Relaxed structures from a DFT study of HCO adsorbed on Mo(110) precovered with 10.7 O per nm²

They can include metastable forms and reference structures, such as a clean host or a free molecule. Learned potentials proposed many of the starting structures, and made any amorphous part.

A slab (CHMo64O13), relaxed in rev-vdW-DF2 with the first 32 atoms held:
79
Lattice="10.9074 0 0 -3.6358 10.2836 0 0 0 22.5" pbc="T T F"
Mo 0 0 6
Mo 2.727 0 6
Mo 5.454 0 6
Mo 8.181 0 6
Mo -0.909 2.571 6
Mo 1.818 2.571 6
Mo 4.545 2.571 6
Mo 7.272 2.571 6
Mo -1.818 5.142 6
Mo 0.909 5.142 6
Mo 3.636 5.142 6
Mo 6.363 5.142 6
Mo -2.727 7.713 6
Mo 0 7.713 6
Mo 2.727 7.713 6
Mo 5.454 7.713 6
Mo 0.909 1.285 8.226
Mo 3.636 1.285 8.226
Mo 6.363 1.285 8.226
Mo 9.089 1.285 8.226
Mo 0 3.856 8.226
Mo 2.727 3.856 8.226
Mo 5.454 3.856 8.226
Mo 8.181 3.856 8.226
Mo -0.909 6.427 8.226
Mo 1.818 6.427 8.226
Mo 4.545 6.427 8.226
Mo 7.272 6.427 8.226
Mo -1.818 8.998 8.226
Mo 0.909 8.998 8.226
Mo 3.636 8.998 8.226
Mo 6.363 8.998 8.226
Mo 4.606 2.562 10.422
Mo 0.969 5.147 10.44
Mo 3.712 5.145 10.429
Mo 6.442 5.135 10.44
Mo -2.722 7.704 10.447
Mo 2.728 7.717 10.438
Mo 5.462 7.704 10.447
Mo 5.417 0.011 10.495
Mo 8.142 0.024 10.486
Mo 10.871 0.006 10.54
Mo -0.862 2.545 10.495
Mo 1.867 2.549 10.478
Mo 7.312 2.559 10.496
Mo -1.75 5.15 10.453
Mo 0.023 7.706 10.493
Mo -0.933 10.275 10.466
Mo 3.09 3.784 12.565
Mo 0.355 3.893 12.638
Mo 8.52 3.907 12.646
Mo 4.596 6.38 12.622
Mo 3.595 8.875 12.647
Mo 6.311 8.947 12.634
Mo 5.755 3.913 12.661
Mo -0.782 6.342 12.735
Mo 1.974 6.276 12.714
Mo 7.343 6.42 12.718
Mo -1.863 8.847 12.682
Mo 0.84 8.859 12.674
Mo 3.176 1.12 12.77
Mo 5.844 1.231 12.854
Mo 8.57 1.286 12.939
Mo 0.399 1.284 13.011
O 4.449 2.516 13.64
O 1.744 2.692 13.689
O 7.179 2.688 13.717
O 9.911 2.675 13.741
O 1.836 0.178 13.901
O 7.181 0.168 13.897
O 9.901 0.177 13.946
O 0.61 5.439 13.947
O 5.918 5.513 13.9
O 8.705 5.489 13.914
O -0.499 8.029 13.9
O 7.569 8.067 13.896
O 2.247 7.951 14.107
C 3.452 7.241 14.225
H 3.739 7.134 15.283

A slab (CHMo64O13), relaxed in rev-vdW-DF2 with the first 32 atoms held:
79
Lattice="10.9074 0 0 -3.6358 10.2836 0 0 0 22.5" pbc="T T F"
Mo 0 0 6
Mo 2.727 0 6
Mo 5.454 0 6
Mo 8.181 0 6
Mo -0.909 2.571 6
Mo 1.818 2.571 6
Mo 4.545 2.571 6
Mo 7.272 2.571 6
Mo -1.818 5.142 6
Mo 0.909 5.142 6
Mo 3.636 5.142 6
Mo 6.363 5.142 6
Mo -2.727 7.713 6
Mo 0 7.713 6
Mo 2.727 7.713 6
Mo 5.454 7.713 6
Mo 0.909 1.285 8.226
Mo 3.636 1.285 8.226
Mo 6.363 1.285 8.226
Mo 9.089 1.285 8.226
Mo 0 3.856 8.226
Mo 2.727 3.856 8.226
Mo 5.454 3.856 8.226
Mo 8.181 3.856 8.226
Mo -0.909 6.427 8.226
Mo 1.818 6.427 8.226
Mo 4.545 6.427 8.226
Mo 7.272 6.427 8.226
Mo -1.818 8.998 8.226
Mo 0.909 8.998 8.226
Mo 3.636 8.998 8.226
Mo 6.363 8.998 8.226
Mo 7.295 2.564 10.446
Mo 1.838 10.268 10.449
Mo 1.866 2.541 10.479
Mo 4.592 2.543 10.461
Mo -0.887 2.56 10.482
Mo -1.798 5.133 10.476
Mo 0.933 5.121 10.491
Mo 3.662 5.121 10.459
Mo 6.367 5.138 10.487
Mo -2.724 7.706 10.488
Mo 0.005 7.706 10.471
Mo 2.749 7.693 10.451
Mo 5.479 7.696 10.457
Mo -3.607 10.264 10.467
Mo -0.867 10.261 10.498
Mo 4.564 10.272 10.46
Mo 9.228 1.308 12.646
Mo 5.575 3.866 12.65
Mo 3.641 9.004 12.594
Mo 1.03 1.204 12.717
Mo 3.768 1.168 12.68
Mo 6.484 1.31 12.704
Mo 2.893 3.687 12.727
Mo 0.124 3.763 12.733
Mo 8.284 3.84 12.724
Mo -0.859 6.321 12.741
Mo 1.855 6.284 12.651
Mo 4.537 6.432 12.739
Mo 7.336 6.398 12.728
Mo 0.97 8.741 12.702
Mo -1.771 8.88 12.738
Mo 6.364 9.002 12.747
O 2.39 0.273 13.853
O 10.456 0.359 13.889
O 1.479 2.826 13.904
O 6.838 2.908 13.893
O 9.585 2.888 13.9
O 0.5 5.407 13.898
O 3.173 5.37 13.857
O 5.879 5.47 13.873
O 8.643 5.457 13.933
O -0.412 7.954 13.935
O 7.693 8.043 13.913
O 4.897 8.101 13.886
O 5.111 0.492 14.162
C 2.446 9.786 14.195
H 2.736 9.561 15.234

A slab (CHMo64O13), relaxed in rev-vdW-DF2 with the first 32 atoms held:
79
Lattice="10.9074 0 0 -3.6358 10.2836 0 0 0 22.5" pbc="T T F"
Mo 0 0 6
Mo 2.727 0 6
Mo 5.454 0 6
Mo 8.181 0 6
Mo -0.909 2.571 6
Mo 1.818 2.571 6
Mo 4.545 2.571 6
Mo 7.272 2.571 6
Mo -1.818 5.142 6
Mo 0.909 5.142 6
Mo 3.636 5.142 6
Mo 6.363 5.142 6
Mo -2.727 7.713 6
Mo 0 7.713 6
Mo 2.727 7.713 6
Mo 5.454 7.713 6
Mo 0.909 1.285 8.226
Mo 3.636 1.285 8.226
Mo 6.363 1.285 8.226
Mo 9.089 1.285 8.226
Mo 0 3.856 8.226
Mo 2.727 3.856 8.226
Mo 5.454 3.856 8.226
Mo 8.181 3.856 8.226
Mo -0.909 6.427 8.226
Mo 1.818 6.427 8.226
Mo 4.545 6.427 8.226
Mo 7.272 6.427 8.226
Mo -1.818 8.998 8.226
Mo 0.909 8.998 8.226
Mo 3.636 8.998 8.226
Mo 6.363 8.998 8.226
Mo 8.255 0 10.442
Mo 4.557 2.574 10.435
Mo 7.279 2.56 10.427
Mo 10 2.558 10.434
Mo 2.775 7.721 10.447
Mo -0.832 10.282 10.446
Mo 0.079 0.011 10.451
Mo 5.526 0.007 10.475
Mo 1.835 2.579 10.469
Mo 0.858 5.141 10.462
Mo 3.586 5.146 10.518
Mo 6.327 5.148 10.502
Mo 9.065 5.125 10.5
Mo -2.68 7.675 10.511
Mo 0.057 7.703 10.452
Mo 5.503 7.685 10.496
Mo 2.638 3.782 12.634
Mo 8.112 3.757 12.635
Mo 4.021 9.016 12.638
Mo 1.015 1.175 12.67
Mo 6.462 1.228 12.667
Mo 3.716 1.258 12.721
Mo 9.164 1.273 12.718
Mo -0.032 3.729 12.672
Mo 5.439 3.721 12.669
Mo -1.422 8.979 12.663
Mo 1.256 8.977 12.666
Mo 6.734 9.047 12.666
Mo 1.457 6.319 12.757
Mo -1.381 6.359 12.841
Mo 4.078 6.405 12.844
Mo 6.806 6.428 12.958
O -0.064 7.662 13.683
O 2.718 7.696 13.704
O 5.424 7.836 13.732
O 8.108 7.844 13.756
O 2.338 0.317 13.902
O 5.108 0.326 13.873
O 7.775 0.337 13.894
O 10.543 0.37 13.911
O 3.988 2.915 13.858
O 9.434 2.929 13.887
O 5.407 5.31 13.896
O 8.182 5.32 13.893
O 1.345 3.835 14.342
C 0.805 5.082 14.301
H 0.195 5.329 15.191

A slab (CHMo64O13), relaxed in rev-vdW-DF2 with the first 32 atoms held:
79
Lattice="10.9074 0 0 -3.6358 10.2836 0 0 0 22.5" pbc="T T F"
Mo 0 0 6
Mo 2.727 0 6
Mo 5.454 0 6
Mo 8.181 0 6
Mo -0.909 2.571 6
Mo 1.818 2.571 6
Mo 4.545 2.571 6
Mo 7.272 2.571 6
Mo -1.818 5.142 6
Mo 0.909 5.142 6
Mo 3.636 5.142 6
Mo 6.363 5.142 6
Mo -2.727 7.713 6
Mo 0 7.713 6
Mo 2.727 7.713 6
Mo 5.454 7.713 6
Mo 0.909 1.285 8.226
Mo 3.636 1.285 8.226
Mo 6.363 1.285 8.226
Mo 9.089 1.285 8.226
Mo 0 3.856 8.226
Mo 2.727 3.856 8.226
Mo 5.454 3.856 8.226
Mo 8.181 3.856 8.226
Mo -0.909 6.427 8.226
Mo 1.818 6.427 8.226
Mo 4.545 6.427 8.226
Mo 7.272 6.427 8.226
Mo -1.818 8.998 8.226
Mo 0.909 8.998 8.226
Mo 3.636 8.998 8.226
Mo 6.363 8.998 8.226
Mo 7.279 2.571 10.444
Mo 2.75 7.686 10.448
Mo 1.83 10.263 10.443
Mo 1.864 2.536 10.485
Mo 4.584 2.541 10.495
Mo -0.886 2.563 10.457
Mo -1.802 5.135 10.454
Mo 0.924 5.129 10.486
Mo 3.679 5.111 10.479
Mo 6.388 5.124 10.497
Mo -2.72 7.71 10.488
Mo 0.003 7.708 10.465
Mo 5.493 7.687 10.465
Mo -3.607 10.263 10.46
Mo -0.884 10.265 10.493
Mo 4.571 10.27 10.457
Mo 9.18 1.277 12.562
Mo 3.659 8.94 12.602
Mo 6.517 1.213 12.677
Mo 0.968 1.269 12.737
Mo 0.114 3.828 12.661
Mo 2.87 3.756 12.714
Mo 8.33 3.813 12.722
Mo 1.88 6.308 12.653
Mo -0.838 6.383 12.724
Mo 4.584 6.383 12.745
Mo 7.365 6.373 12.725
Mo 0.997 8.847 12.7
Mo -1.761 8.932 12.739
Mo 6.376 8.969 12.737
Mo 3.772 1.163 12.751
Mo 5.601 3.794 12.75
O 2.311 0.325 13.887
O 10.367 0.409 13.863
O 4.178 2.825 13.884
O 7.038 2.765 13.894
O 1.376 2.903 13.886
O 0.494 5.428 13.872
O 3.165 5.447 13.889
O 5.942 5.44 13.9
O 8.701 5.402 13.909
O -0.386 8.002 13.919
O 7.703 8.034 13.903
O 4.921 8.06 13.892
O 5.074 0.235 14.199
C 2.577 9.747 14.229
H 2.893 9.551 15.268

A slab (CHMo64O13), relaxed in rev-vdW-DF2 with the first 32 atoms held:
79
Lattice="10.9074 0 0 -3.6358 10.2836 0 0 0 22.5" pbc="T T F"
Mo 0 0 6
Mo 2.727 0 6
Mo 5.454 0 6
Mo 8.181 0 6
Mo -0.909 2.571 6
Mo 1.818 2.571 6
Mo 4.545 2.571 6
Mo 7.272 2.571 6
Mo -1.818 5.142 6
Mo 0.909 5.142 6
Mo 3.636 5.142 6
Mo 6.363 5.142 6
Mo -2.727 7.713 6
Mo 0 7.713 6
Mo 2.727 7.713 6
Mo 5.454 7.713 6
Mo 0.909 1.285 8.226
Mo 3.636 1.285 8.226
Mo 6.363 1.285 8.226
Mo 9.089 1.285 8.226
Mo 0 3.856 8.226
Mo 2.727 3.856 8.226
Mo 5.454 3.856 8.226
Mo 8.181 3.856 8.226
Mo -0.909 6.427 8.226
Mo 1.818 6.427 8.226
Mo 4.545 6.427 8.226
Mo 7.272 6.427 8.226
Mo -1.818 8.998 8.226
Mo 0.909 8.998 8.226
Mo 3.636 8.998 8.226
Mo 6.363 8.998 8.226
Mo 8.128 0.025 10.443
Mo -0.859 2.564 10.438
Mo 0.964 5.149 10.444
Mo 6.449 5.134 10.44
Mo 3.712 5.151 10.418
Mo -2.715 7.701 10.438
Mo 2.726 7.716 10.444
Mo 5.422 0.007 10.534
Mo 10.86 0.008 10.508
Mo 4.611 2.543 10.471
Mo 7.319 2.55 10.483
Mo 1.861 2.55 10.479
Mo -1.756 5.139 10.453
Mo 0.011 7.698 10.473
Mo 5.465 7.714 10.459
Mo -0.921 10.281 10.533
Mo 3.081 3.817 12.563
Mo 0.359 3.886 12.639
Mo 5.776 3.9 12.648
Mo 8.537 3.869 12.649
Mo 4.594 6.358 12.622
Mo 6.299 8.952 12.559
Mo -0.784 6.349 12.729
Mo 1.962 6.312 12.721
Mo 7.356 6.392 12.705
Mo 0.873 8.812 12.732
Mo -1.884 8.852 12.684
Mo 3.636 8.864 12.676
Mo 8.635 1.202 12.798
Mo 0.414 1.246 12.857
Mo 3.138 1.2 12.924
Mo 5.861 1.245 12.966
O 9.941 2.51 13.679
O 1.792 2.679 13.699
O 4.437 2.651 13.688
O 7.162 2.681 13.703
O 1.722 0.173 13.913
O 7.329 0.16 13.901
O 0.606 5.426 13.942
O 5.93 5.513 13.89
O 8.703 5.454 13.901
O -0.554 7.994 13.919
O 7.492 8.095 13.861
O 4.515 0.14 13.963
C 3.506 7.2 14.248
O 2.316 7.922 14.17
H 3.823 7.071 15.295

A slab (Mo64O12), relaxed in rev-vdW-DF2 with the first 32 atoms held:
76
Lattice="10.9074 0 0 -3.6358 10.2836 0 0 0 22.5" pbc="T T F"
Mo 0 0 6
Mo 2.727 0 6
Mo 5.454 0 6
Mo 8.181 0 6
Mo -0.909 2.571 6
Mo 1.818 2.571 6
Mo 4.545 2.571 6
Mo 7.272 2.571 6
Mo -1.818 5.142 6
Mo 0.909 5.142 6
Mo 3.636 5.142 6
Mo 6.363 5.142 6
Mo -2.727 7.713 6
Mo 0 7.713 6
Mo 2.727 7.713 6
Mo 5.454 7.713 6
Mo 0.909 1.285 8.226
Mo 3.636 1.285 8.226
Mo 6.363 1.285 8.226
Mo 9.089 1.285 8.226
Mo 0 3.856 8.226
Mo 2.727 3.856 8.226
Mo 5.454 3.856 8.226
Mo 8.181 3.856 8.226
Mo -0.909 6.427 8.226
Mo 1.818 6.427 8.226
Mo 4.545 6.427 8.226
Mo 7.272 6.427 8.226
Mo -1.818 8.998 8.226
Mo 0.909 8.998 8.226
Mo 3.636 8.998 8.226
Mo 6.363 8.998 8.226
Mo 7.278 2.558 10.446
Mo 1.825 10.258 10.406
Mo 1.865 2.54 10.495
Mo 4.581 2.539 10.483
Mo -0.89 2.556 10.46
Mo -1.803 5.143 10.459
Mo 0.934 5.132 10.485
Mo 3.688 5.112 10.494
Mo 6.391 5.123 10.495
Mo -2.721 7.714 10.488
Mo 0.013 7.709 10.467
Mo 2.759 7.695 10.456
Mo 5.491 7.69 10.47
Mo -3.612 10.264 10.472
Mo -0.895 10.268 10.477
Mo 4.559 10.268 10.469
Mo 9.146 1.293 12.576
Mo 0.988 8.877 12.64
Mo 3.622 8.966 12.583
Mo 3.775 1.124 12.703
Mo 6.442 1.185 12.654
Mo 0.939 1.272 12.748
Mo 0.125 3.835 12.658
Mo 2.899 3.759 12.732
Mo 8.361 3.858 12.7
Mo 1.882 6.313 12.666
Mo -0.839 6.385 12.723
Mo 7.356 6.393 12.736
Mo -1.765 8.938 12.736
Mo 5.623 3.792 12.757
Mo 4.58 6.385 12.753
Mo 6.364 9.002 12.752
O 7.158 2.637 13.826
O 2.329 0.315 13.876
O 10.35 0.421 13.889
O 4.232 2.773 13.866
O 1.391 2.905 13.879
O 0.495 5.43 13.873
O 3.174 5.445 13.902
O 5.94 5.432 13.905
O 8.695 5.426 13.924
O -0.344 8.03 13.885
O 4.868 8.097 13.866
O 7.694 8.055 13.909
